Relaxed structures from a DFT study of CH3CH(CH2)OH adsorbed on Co(0001)

They can include metastable forms and reference structures, such as a clean host or a free molecule. Learned potentials proposed many of the starting structures, and made any amorphous part.

A slab (C3Co64H7O, net moment 103.8 μB), relaxed in rev-vdW-DF2 with the first 32 atoms held:
75
Lattice="9.913 0 0 -4.9565 8.5849 0 0 0 25" pbc="T T F"
Co 0 1.431 6
Co 2.478 1.431 6
Co 4.957 1.431 6
Co 7.435 1.431 6
Co -1.239 3.577 6
Co 1.239 3.577 6
Co 3.717 3.577 6
Co 6.196 3.577 6
Co -2.478 5.723 6
Co 0 5.723 6
Co 2.478 5.723 6
Co 4.957 5.723 6
Co -3.717 7.87 6
Co -1.239 7.87 6
Co 1.239 7.87 6
Co 3.717 7.87 6
Co 1.239 0.715 8.001
Co 3.717 0.715 8.001
Co 6.196 0.715 8.001
Co 8.674 0.715 8.001
Co 0 2.862 8.001
Co 2.478 2.862 8.001
Co 4.957 2.862 8.001
Co 7.435 2.862 8.001
Co -1.239 5.008 8.001
Co 1.239 5.008 8.001
Co 3.717 5.008 8.001
Co 6.196 5.008 8.001
Co -2.478 7.154 8.001
Co 0 7.154 8.001
Co 2.478 7.154 8.001
Co 4.957 7.154 8.001
Co 0.008 1.426 10.038
Co 2.495 1.418 10.046
Co 7.433 1.418 10.04
Co -1.232 3.571 10.034
Co 1.246 3.571 10.033
Co 3.734 3.567 10.046
Co 6.196 3.567 10.043
Co -2.467 5.719 10.031
Co 0.007 5.715 10.035
Co 2.481 5.718 10.028
Co 4.965 5.722 10.03
Co -3.711 7.867 10.035
Co -1.229 7.876 10.043
Co 1.247 7.88 10.043
Co 3.727 7.865 10.033
Co 4.971 1.437 10.087
Co 1.241 0.713 11.981
Co 3.729 0.706 12.036
Co 8.668 0.707 11.974
Co 7.453 2.85 11.958
Co 0.006 2.853 11.982
Co 2.462 2.866 11.96
Co -1.237 4.996 11.977
Co 1.25 4.993 11.982
Co 3.706 5.032 11.958
Co 6.21 5.029 11.962
Co -2.482 7.145 11.965
Co 0.015 7.107 11.952
Co 2.49 7.15 11.968
Co 4.962 7.157 11.978
Co 6.167 0.685 12.071
Co 4.967 2.918 12.05
H 3.912 0.395 13.841
C 5.05 0.535 13.818
O 4.949 2.965 14.195
H 0.433 8.173 14.279
H 7.422 2.036 14.399
H 3.999 3.133 14.357
C 5.324 1.679 14.797
C 6.764 1.8 15.254
H 7.108 0.849 15.686
H 4.676 1.558 15.687
H 6.866 2.597 16.004

A slab (C3Co64H7O, net moment 103.7 μB), relaxed in rev-vdW-DF2 with the first 32 atoms held:
75
Lattice="9.913 0 0 -4.9565 8.5849 0 0 0 25" pbc="T T F"
Co 0 1.431 6
Co 2.478 1.431 6
Co 4.957 1.431 6
Co 7.435 1.431 6
Co -1.239 3.577 6
Co 1.239 3.577 6
Co 3.717 3.577 6
Co 6.196 3.577 6
Co -2.478 5.723 6
Co 0 5.723 6
Co 2.478 5.723 6
Co 4.957 5.723 6
Co -3.717 7.87 6
Co -1.239 7.87 6
Co 1.239 7.87 6
Co 3.717 7.87 6
Co 1.239 0.715 8.001
Co 3.717 0.715 8.001
Co 6.196 0.715 8.001
Co 8.674 0.715 8.001
Co 0 2.862 8.001
Co 2.478 2.862 8.001
Co 4.957 2.862 8.001
Co 7.435 2.862 8.001
Co -1.239 5.008 8.001
Co 1.239 5.008 8.001
Co 3.717 5.008 8.001
Co 6.196 5.008 8.001
Co -2.478 7.154 8.001
Co 0 7.154 8.001
Co 2.478 7.154 8.001
Co 4.957 7.154 8.001
Co 0.006 1.429 10.035
Co 2.484 1.429 10.039
Co 4.971 1.421 10.045
Co 7.432 1.424 10.047
Co -1.232 3.574 10.039
Co 1.245 3.573 10.034
Co 3.723 3.568 10.029
Co 6.205 3.574 10.035
Co -2.47 5.718 10.033
Co 0.006 5.731 10.037
Co 2.486 5.729 10.04
Co 4.967 5.719 10.03
Co -3.708 7.87 10.029
Co -1.22 7.86 10.042
Co 3.717 7.861 10.044
Co 1.255 7.858 10.083
Co 1.235 0.713 11.979
Co 3.683 0.723 11.963
Co 6.188 0.717 12.032
Co 8.693 0.725 11.965
Co 0.001 2.866 11.983
Co 2.477 2.869 11.981
Co 4.957 2.876 11.966
Co 7.44 2.866 11.979
Co -1.227 5.02 11.977
Co 1.236 4.995 11.954
Co 3.738 4.983 11.956
Co 6.207 5.002 11.981
Co -2.481 7.144 11.966
Co 2.524 7.121 12.05
Co 4.987 7.145 11.962
Co -0.008 7.199 12.055
C 0.381 8.289 13.796
H 5.898 0.692 13.9
O 2.453 7.16 14.16
H -0.603 8.526 14.241
H 2.882 6.362 14.527
H 0.608 6.338 14.713
C 1.113 7.322 14.725
H 6.71 0.223 16.163
C 1.242 7.835 16.152
H 0.244 7.953 16.6
H 1.811 7.129 16.778

A slab (C3Co64H7O, net moment 103.6 μB), relaxed in rev-vdW-DF2 with the first 32 atoms held:
75
Lattice="9.913 0 0 -4.9565 8.5849 0 0 0 25" pbc="T T F"
Co 0 1.431 6
Co 2.478 1.431 6
Co 4.957 1.431 6
Co 7.435 1.431 6
Co -1.239 3.577 6
Co 1.239 3.577 6
Co 3.717 3.577 6
Co 6.196 3.577 6
Co -2.478 5.723 6
Co 0 5.723 6
Co 2.478 5.723 6
Co 4.957 5.723 6
Co -3.717 7.87 6
Co -1.239 7.87 6
Co 1.239 7.87 6
Co 3.717 7.87 6
Co 1.239 0.715 8.001
Co 3.717 0.715 8.001
Co 6.196 0.715 8.001
Co 8.674 0.715 8.001
Co 0 2.862 8.001
Co 2.478 2.862 8.001
Co 4.957 2.862 8.001
Co 7.435 2.862 8.001
Co -1.239 5.008 8.001
Co 1.239 5.008 8.001
Co 3.717 5.008 8.001
Co 6.196 5.008 8.001
Co -2.478 7.154 8.001
Co 0 7.154 8.001
Co 2.478 7.154 8.001
Co 4.957 7.154 8.001
Co 0.007 1.427 10.04
Co 2.499 1.416 10.04
Co 4.95 1.418 10.045
Co 7.442 1.425 10.036
Co -1.231 3.57 10.034
Co 1.244 3.57 10.032
Co 3.725 3.574 10.033
Co 6.203 3.573 10.039
Co -2.472 5.72 10.032
Co 0.008 5.734 10.048
Co 2.488 5.718 10.033
Co 4.965 5.718 10.039
Co -3.709 7.867 10.031
Co 1.237 7.856 10.048
Co 3.725 7.866 10.036
Co -1.215 7.877 10.074
Co 1.235 0.717 11.967
Co 6.21 0.726 11.959
Co 8.68 0.713 11.981
Co 0.003 2.86 11.984
Co 2.476 2.865 11.965
Co 4.965 2.867 11.968
Co 7.443 2.861 11.982
Co -1.241 4.983 11.962
Co 1.254 4.985 11.964
Co 3.725 5.006 11.981
Co 6.2 5.003 11.985
Co -2.493 7.144 11.958
Co 2.504 7.146 11.968
Co 4.96 7.15 11.979
Co 3.705 0.736 12.09
Co 0.011 7.138 12.059
C 3.706 0.711 14.105
O -0.021 7.234 14.149
H 2.783 1.209 14.444
H -2.092 7.336 14.449
H 4.555 1.32 14.467
H 0.038 6.327 14.509
C -1.188 7.919 14.728
C -1.032 7.934 16.242
H -0.124 8.486 16.527
H -0.97 6.912 16.65
H -1.902 8.425 16.7

A slab (C3Co64H7O, net moment 103.8 μB), relaxed in rev-vdW-DF2 with the first 32 atoms held:
75
Lattice="9.913 0 0 -4.9565 8.5849 0 0 0 25" pbc="T T F"
Co 0 1.431 6
Co 2.478 1.431 6
Co 4.957 1.431 6
Co 7.435 1.431 6
Co -1.239 3.577 6
Co 1.239 3.577 6
Co 3.717 3.577 6
Co 6.196 3.577 6
Co -2.478 5.723 6
Co 0 5.723 6
Co 2.478 5.723 6
Co 4.957 5.723 6
Co -3.717 7.87 6
Co -1.239 7.87 6
Co 1.239 7.87 6
Co 3.717 7.87 6
Co 1.239 0.715 8.001
Co 3.717 0.715 8.001
Co 6.196 0.715 8.001
Co 8.674 0.715 8.001
Co 0 2.862 8.001
Co 2.478 2.862 8.001
Co 4.957 2.862 8.001
Co 7.435 2.862 8.001
Co -1.239 5.008 8.001
Co 1.239 5.008 8.001
Co 3.717 5.008 8.001
Co 6.196 5.008 8.001
Co -2.478 7.154 8.001
Co 0 7.154 8.001
Co 2.478 7.154 8.001
Co 4.957 7.154 8.001
Co 0.019 1.422 10.043
Co 4.958 1.422 10.042
Co 7.442 1.43 10.029
Co -1.227 3.573 10.035
Co 1.26 3.568 10.041
Co 3.712 3.563 10.042
Co 6.209 3.575 10.034
Co -2.467 5.721 10.034
Co 0.01 5.718 10.038
Co 2.486 5.719 10.033
Co 4.968 5.715 10.028
Co -3.707 7.875 10.047
Co -1.227 7.877 10.049
Co 1.249 7.863 10.036
Co 3.725 7.863 10.03
Co 2.475 1.425 10.087
Co 3.732 0.726 12.033
Co 6.217 0.708 11.968
Co 8.65 0.708 11.955
Co 0.005 2.871 11.959
Co 5 2.889 11.951
Co 7.453 2.858 11.979
Co -1.225 5.006 11.981
Co 1.255 4.996 11.974
Co 3.721 5.009 11.967
Co 6.208 5.013 11.977
Co -2.466 7.133 11.967
Co 0.014 7.148 11.981
Co 2.481 7.147 11.981
Co 4.944 7.128 11.96
Co 1.192 0.686 12.054
Co 2.528 2.843 12.073
C 3.22 1.947 13.827
H 3.89 1.02 13.851
O 1.239 0.643 14.166
H 3.879 2.707 14.286
H 0.808 3.342 14.415
H 0.352 0.635 14.575
C 2.096 1.639 14.811
C 1.292 2.841 15.271
H 2.525 1.132 15.698
H 1.954 3.572 15.76
H 0.518 2.543 15.996

A slab (C3Co64H7O, net moment 103.6 μB), relaxed in rev-vdW-DF2 with the first 32 atoms held:
75
Lattice="9.913 0 0 -4.9565 8.5849 0 0 0 25" pbc="T T F"
Co 0 1.431 6
Co 2.478 1.431 6
Co 4.957 1.431 6
Co 7.435 1.431 6
Co -1.239 3.577 6
Co 1.239 3.577 6
Co 3.717 3.577 6
Co 6.196 3.577 6
Co -2.478 5.723 6
Co 0 5.723 6
Co 2.478 5.723 6
Co 4.957 5.723 6
Co -3.717 7.87 6
Co -1.239 7.87 6
Co 1.239 7.87 6
Co 3.717 7.87 6
Co 1.239 0.715 8.001
Co 3.717 0.715 8.001
Co 6.196 0.715 8.001
Co 8.674 0.715 8.001
Co 0 2.862 8.001
Co 2.478 2.862 8.001
Co 4.957 2.862 8.001
Co 7.435 2.862 8.001
Co -1.239 5.008 8.001
Co 1.239 5.008 8.001
Co 3.717 5.008 8.001
Co 6.196 5.008 8.001
Co -2.478 7.154 8.001
Co 0 7.154 8.001
Co 2.478 7.154 8.001
Co 4.957 7.154 8.001
Co -0.003 1.421 10.039
Co 2.485 1.428 10.034
Co 4.962 1.427 10.039
Co 7.454 1.419 10.043
Co -1.23 3.572 10.032
Co 1.246 3.572 10.039
Co 3.723 3.572 10.033
Co 6.2 3.569 10.028
Co -2.468 5.718 10.031
Co 0.008 5.716 10.034
Co 2.483 5.731 10.044
Co 4.964 5.729 10.044
Co -3.717 7.861 10.041
Co -1.23 7.868 10.032
Co 1.256 7.862 10.045
Co 3.736 7.862 10.085
Co 1.247 0.73 11.955
Co 3.713 0.715 11.978
Co 6.173 0.742 11.961
Co -0.004 2.848 11.977
Co 2.478 2.863 11.984
Co 4.955 2.87 11.982
Co 7.442 2.87 11.966
Co -1.228 5 11.978
Co 1.242 5.001 11.98
Co 3.719 4.985 11.959
Co 6.215 4.982 11.96
Co -2.449 7.147 11.964
Co -0.008 7.145 11.964
Co 2.475 7.157 12.035
Co 8.634 0.699 12.057
Co 5.012 7.134 12.051
C 2.919 8.402 13.791
H 2.296 7.449 13.886
H 7.203 0.577 14.235
O 5.01 7.176 14.184
H 4.645 6.292 14.4
C 4.114 8.195 14.729
H -0.224 0.521 14.755
H 3.112 6.868 16.126
C 3.71 7.795 16.141
H 3.094 8.584 16.596
H 4.597 7.639 16.771
